Relaxed structures: P4/nmm BaHBr(001) on P3121 Te(10-10)

4 cells of BaHBr(001) on 3 of Te(10-10), with [100] along [1-210]; the film is strained by −1.1% and −1.2% in the plane and +1.5% along its normal. The learned potential PET-MAD placed the film on the substrate, for up to three pairs of terminations. DFT then relaxed up to 6 Å on each side of the interface, with the rest of the substrate held and the rest of the film rigid, and the same atoms of each slab alone.

The interface (24 Ba, 24 Br, 24 H and 54 Te atoms), relaxed in r2SCAN+rVV10:
126
Lattice="4.4666 0 0 0 17.851 0 0 0 57.6" pbc="T T F"
Te 2.749 5.838 6.691
Te 2.749 11.788 6.691
Te 2.749 17.738 6.691
Te 1.069 1.902 7.604
Te 1.069 7.852 7.604
Te 1.069 13.802 7.604
Te 2.817 3.876 8.716
Te 2.817 9.826 8.716
Te 2.817 15.777 8.716
Te 0.573 5.936 10.611
Te 0.573 11.886 10.611
Te 0.573 17.837 10.611
Te 3.282 1.983 11.625
Te 3.282 7.934 11.625
Te 3.282 13.884 11.625
Te 0.592 3.967 12.651
Te 0.592 9.917 12.651
Te 0.592 15.868 12.651
Te 2.826 0 14.467
Te 2.826 5.95 14.467
Te 2.826 11.901 14.467
Te 1.048 1.983 15.493
Te 1.048 7.934 15.493
Te 1.048 13.884 15.493
Te 2.826 3.967 16.519
Te 2.826 9.917 16.519
Te 2.826 15.868 16.519
Te 0.592 0 18.335
Te 0.592 5.95 18.335
Te 0.592 11.901 18.335
Te 3.282 1.983 19.361
Te 3.282 7.934 19.361
Te 3.282 13.884 19.361
Te 0.592 3.967 20.387
Te 0.592 9.917 20.387
Te 0.592 15.868 20.387
Te 2.826 0 22.203
Te 2.826 5.95 22.203
Te 2.826 11.901 22.203
Te 1.048 1.983 23.229
Te 1.048 7.934 23.229
Te 1.048 13.884 23.229
Te 2.813 9.92 24.241
Te 2.834 15.862 24.244
Te 2.817 3.974 24.253
Te 0.578 0.044 26.004
Te 0.598 11.986 25.993
Te 0.55 6.015 26.168
Te 3.261 1.987 27.044
Te 3.312 13.932 27.103
Te 3.251 8.008 27.203
Te 0.527 10.045 28.026
Te 0.567 15.947 28.041
Te 0.534 3.927 28.066
Br 2.211 1.081 30.771
Br 2.266 5.618 30.857
Br 2.255 14.395 30.924
Br 2.305 9.982 31.079
Ba 0.01 3.324 31.939
Ba 0.007 16.7 31.939
Ba 0.041 7.755 32.084
Ba 0.039 12.222 32.084
H 0.009 1.084 33.411
H 2.249 3.306 33.413
H 2.246 16.712 33.414
H 0.027 5.507 33.465
H 2.271 7.74 33.513
H 0.043 9.993 33.518
H 2.27 12.243 33.51
H 0.023 14.49 33.461
Ba 2.25 1.077 34.865
Ba 2.26 5.516 34.906
Ba 2.269 9.997 34.915
Ba 2.258 14.483 34.89
Br 0.026 3.305 36.024
Br 0.026 7.768 36.024
Br 0.026 12.231 36.024
Br 0.026 16.694 36.024
Br 2.259 1.074 38.314
Br 2.259 5.537 38.314
Br 2.259 9.999 38.314
Br 2.259 14.462 38.314
Ba 0.026 3.305 39.438
Ba 0.026 7.768 39.438
Ba 0.026 12.231 39.438
Ba 0.026 16.694 39.438
H 0.026 1.074 40.895
H 2.26 3.305 40.895
H 0.026 5.537 40.895
H 2.26 7.768 40.895
H 0.026 9.999 40.895
H 2.26 12.231 40.895
H 0.026 14.462 40.895
H 2.26 16.694 40.895
Ba 2.259 1.074 42.351
Ba 2.259 5.537 42.351
Ba 2.259 9.999 42.351
Ba 2.259 14.462 42.351
Br 0.026 3.305 43.476
Br 0.026 7.768 43.476
Br 0.026 12.231 43.476
Br 0.026 16.694 43.476
Br 2.259 1.074 45.766
Br 2.259 5.537 45.766
Br 2.259 9.999 45.766
Br 2.259 14.462 45.766
Ba 0.022 3.308 46.878
Ba 0.022 7.771 46.878
Ba 0.022 12.233 46.878
Ba 0.022 16.696 46.878
H 0.021 1.073 48.326
H 2.26 3.305 48.326
H 0.021 5.535 48.326
H 2.26 7.768 48.326
H 0.021 9.998 48.326
H 2.26 12.231 48.326
H 0.021 14.461 48.326
H 2.26 16.694 48.326
Ba 2.26 1.076 49.766
Ba 2.26 5.539 49.766
Ba 2.26 10.002 49.766
Ba 2.26 14.464 49.766
Br 0.026 3.308 50.973
Br 0.026 7.771 50.973
Br 0.026 12.233 50.973
Br 0.026 16.696 50.973

The strained slab of P4/nmm BaHBr(001) alone (24 Ba, 24 Br and 24 H atoms), relaxed in r2SCAN+rVV10:
72
Lattice="4.4666 0 0 0 17.851 0 0 0 33.6" pbc="T T F"
Br 2.271 1.084 6.72
Br 2.272 5.545 6.724
Br 2.272 10.008 6.727
Br 2.266 14.469 6.727
Ba 0.04 3.312 7.927
Ba 0.039 7.775 7.927
Ba 0.038 12.239 7.931
Ba 0.039 16.702 7.925
H 0.041 1.077 9.368
H 2.27 3.309 9.371
H 0.039 5.539 9.369
H 2.271 7.771 9.371
H 0.04 10.003 9.37
H 2.271 12.235 9.371
H 0.037 14.467 9.37
H 2.269 16.701 9.369
Ba 2.27 1.081 10.818
Ba 2.272 5.543 10.817
Ba 2.271 10.006 10.816
Ba 2.271 14.47 10.816
Br 0.038 3.309 11.931
Br 0.038 7.772 11.931
Br 0.038 12.235 11.931
Br 0.038 16.697 11.931
Br 2.271 1.077 14.221
Br 2.271 5.54 14.221
Br 2.271 10.003 14.221
Br 2.271 14.466 14.221
Ba 0.038 3.309 15.345
Ba 0.038 7.772 15.345
Ba 0.038 12.234 15.345
Ba 0.038 16.697 15.345
H 0.038 1.078 16.802
H 2.271 3.309 16.802
H 0.038 5.54 16.802
H 2.271 7.772 16.802
H 0.038 10.003 16.802
H 2.271 12.234 16.802
H 0.038 14.466 16.802
H 2.271 16.697 16.802
Ba 2.271 1.077 18.258
Ba 2.271 5.54 18.258
Ba 2.271 10.003 18.258
Ba 2.271 14.466 18.258
Br 0.038 3.309 19.382
Br 0.038 7.772 19.382
Br 0.038 12.235 19.382
Br 0.038 16.697 19.382
Br 2.271 1.077 21.672
Br 2.271 5.54 21.672
Br 2.271 10.003 21.672
Br 2.271 14.466 21.672
Ba 0.034 3.312 22.784
Ba 0.034 7.774 22.784
Ba 0.034 12.237 22.784
Ba 0.034 16.7 22.784
H 0.033 1.076 24.233
H 2.271 3.309 24.233
H 0.033 5.539 24.233
H 2.271 7.772 24.233
H 0.033 10.002 24.233
H 2.271 12.235 24.233
H 0.033 14.464 24.233
H 2.271 16.697 24.233
Ba 2.272 1.08 25.673
Ba 2.272 5.542 25.673
Ba 2.272 10.005 25.673
Ba 2.272 14.468 25.673
Br 0.038 3.312 26.88
Br 0.038 7.774 26.88
Br 0.038 12.237 26.88
Br 0.038 16.7 26.88
